Relaxed structures: Sr(111) on Ti-ended Ti2AlN(0001) (211 MAX structure)

The metal film is strained to fit the substrate, and the learned potential PET-MAD placed it. DFT then relaxed the substrate's upper half and the film's two nearest planes, with the rest of the film rigid.

The strained film alone (28 Sr atoms), relaxed in r2SCAN+rVV10:
28
Lattice="-7.4273 -7.7187 0 2.971 -10.2916 0 0 0 36.1794" pbc="T T F"
Sr -4.242 -13.508 20.023
Sr -0.203 -13.142 20.022
Sr -6.57 -10.197 20.024
Sr -2.542 -9.836 20.023
Sr 1.491 -9.464 20.016
Sr -4.874 -6.517 20.02
Sr -0.85 -6.157 20.021
Sr -2.123 -14.474 23.55
Sr -0.424 -10.8 23.55
Sr -6.794 -7.858 23.548
Sr -2.763 -7.494 23.55
Sr 1.271 -7.126 23.548
Sr -1.061 -3.819 23.55
Sr -4.458 -11.169 23.555
Sr -4.04 -15.823 27.133
Sr -2.342 -12.147 27.133
Sr -4.676 -8.839 27.133
Sr -0.644 -8.472 27.133
Sr -2.978 -5.164 27.133
Sr 1.054 -4.796 27.133
Sr -1.281 -1.488 27.133
Sr -4.252 -13.495 30.635
Sr -0.22 -13.127 30.635
Sr -6.586 -10.187 30.635
Sr -2.554 -9.819 30.635
Sr 1.478 -9.452 30.635
Sr -4.888 -6.512 30.635
Sr -0.856 -6.144 30.635

The substrate's slab alone (26 Al, 26 N and 52 Ti atoms), relaxed in r2SCAN+rVV10:
104
Lattice="-7.4273 -7.7187 0 2.971 -10.2916 0 0 0 36.1794" pbc="T T F"
Al -4.456 -16.295 5.5
Al -2.971 -13.722 5.5
Al -4.456 -11.149 5.5
Al -1.485 -11.149 5.5
Al 1.486 -11.149 5.5
Al -5.942 -8.576 5.5
Al -2.971 -8.576 5.5
Al 0 -8.576 5.5
Al -4.456 -6.003 5.5
Al -1.485 -6.003 5.5
Al 1.486 -6.004 5.5
Al -2.971 -3.431 5.5
Al 0 -3.431 5.5
Ti -4.456 -14.58 7.725
Ti -1.485 -14.58 7.725
Ti -5.942 -12.007 7.725
Ti -2.971 -12.007 7.725
Ti 0 -12.007 7.725
Ti -4.456 -9.434 7.725
Ti -1.485 -9.434 7.725
Ti 1.486 -9.434 7.725
Ti -5.942 -6.861 7.725
Ti -2.971 -6.861 7.725
Ti 0 -6.861 7.725
Ti -1.485 -4.288 7.725
Ti 0 -1.715 7.725
N -2.971 -15.438 8.906
N -4.456 -12.865 8.906
N -1.485 -12.865 8.906
N -5.942 -10.292 8.906
N -2.971 -10.292 8.906
N 0 -10.292 8.906
N -4.456 -7.719 8.906
N -1.485 -7.719 8.906
N 1.486 -7.719 8.906
N -2.971 -5.146 8.906
N 0 -5.146 8.906
N -1.485 -2.573 8.906
N 0 0 8.906
Ti -4.456 -16.295 10.068
Ti -2.971 -13.722 10.068
Ti -4.456 -11.149 10.068
Ti -1.485 -11.149 10.068
Ti 1.485 -11.149 10.068
Ti -5.942 -8.576 10.068
Ti -2.971 -8.576 10.068
Ti 0 -8.576 10.068
Ti -4.456 -6.003 10.068
Ti -1.485 -6.003 10.068
Ti 1.485 -6.003 10.068
Ti -2.971 -3.43 10.068
Ti 0 -3.43 10.068
Al -4.456 -14.58 12.303
Al -1.485 -14.58 12.303
Al -5.942 -12.007 12.303
Al -2.971 -12.007 12.303
Al 0 -12.007 12.303
Al -4.456 -9.434 12.303
Al -1.485 -9.434 12.303
Al 1.485 -9.434 12.303
Al -5.942 -6.861 12.303
Al -2.971 -6.861 12.303
Al 0 -6.861 12.303
Al -1.485 -4.288 12.303
Al 0 -1.715 12.303
Ti -4.458 -16.296 14.547
Ti -2.973 -13.723 14.547
Ti -4.458 -11.151 14.547
Ti -1.487 -11.151 14.547
Ti 1.484 -11.151 14.547
Ti -5.944 -8.578 14.547
Ti -2.973 -8.578 14.547
Ti -0.002 -8.578 14.547
Ti -4.458 -6.005 14.547
Ti -1.487 -6.005 14.547
Ti 1.484 -6.005 14.547
Ti -2.973 -3.432 14.547
Ti -0.002 -3.432 14.547
N -2.973 -15.439 15.709
N -4.459 -12.866 15.709
N -1.488 -12.866 15.709
N -5.944 -10.293 15.709
N -2.973 -10.293 15.709
N -0.002 -10.293 15.709
N -4.459 -7.721 15.709
N -1.488 -7.721 15.709
N 1.483 -7.721 15.709
N -2.973 -5.148 15.709
N -0.002 -5.148 15.709
N -1.488 -2.575 15.709
N -0.002 -0.002 15.709
Ti -4.458 -14.582 16.838
Ti -1.487 -14.582 16.838
Ti -5.944 -12.009 16.838
Ti -2.973 -12.009 16.838
Ti -0.002 -12.009 16.838
Ti -4.458 -9.436 16.838
Ti -1.487 -9.436 16.838
Ti 1.484 -9.436 16.838
Ti -5.944 -6.863 16.838
Ti -2.973 -6.863 16.838
Ti -0.002 -6.863 16.838
Ti -1.487 -4.29 16.838
Ti -0.002 -1.717 16.838

The strained film alone (28 Sr atoms), relaxed in r2SCAN+rVV10:
28
Lattice="-7.4273 -7.7187 0 2.971 -10.2916 0 0 0 36.1794" pbc="T T F"
Sr -4.245 -13.538 19.132
Sr -0.213 -13.171 19.132
Sr -6.579 -10.23 19.132
Sr -2.547 -9.863 19.132
Sr 1.485 -9.495 19.132
Sr -4.881 -6.555 19.132
Sr -0.849 -6.187 19.132
Sr -2.128 -14.517 22.622
Sr -4.462 -11.209 22.622
Sr -0.43 -10.842 22.622
Sr -6.796 -7.901 22.622
Sr -2.764 -7.534 22.622
Sr 1.268 -7.166 22.623
Sr -1.066 -3.858 22.622
Sr -4.036 -15.866 26.141
Sr -2.338 -12.19 26.141
Sr -4.673 -8.882 26.141
Sr -0.641 -8.515 26.141
Sr -2.975 -5.206 26.141
Sr 1.057 -4.839 26.141
Sr -1.277 -1.531 26.141
Sr -4.248 -13.538 29.643
Sr -0.216 -13.17 29.643
Sr -6.583 -10.23 29.643
Sr -2.551 -9.862 29.643
Sr 1.481 -9.495 29.643
Sr -4.885 -6.554 29.643
Sr -0.853 -6.187 29.643
